Relaxed surfaces of AsSc (Fm-3m)

Miller indices refer to the conventional cell with roughly a = 5.5 Å. A slab's termination, or an adsorbate's site, needn't be the most stable one. Unless it was free, the lattice is the bulk crystal's, which may come from another functional.

A (100) slab (6 As and 6 Sc atoms), relaxed in r2SCAN:
12
Lattice="3.8714 0 0 0 3.8714 0 0 0 28.5875" pbc="T T F"
As 0 0 7.362
Sc 1.936 1.936 7.561
Sc 0 0 10.166
As 1.936 1.936 10.207
As 0 0 12.912
Sc 1.936 1.936 12.94
Sc 0 0 15.648
As 1.936 1.936 15.676
As 0 0 18.381
Sc 1.936 1.936 18.422
Sc 0 0 21.026
As 1.936 1.936 21.225
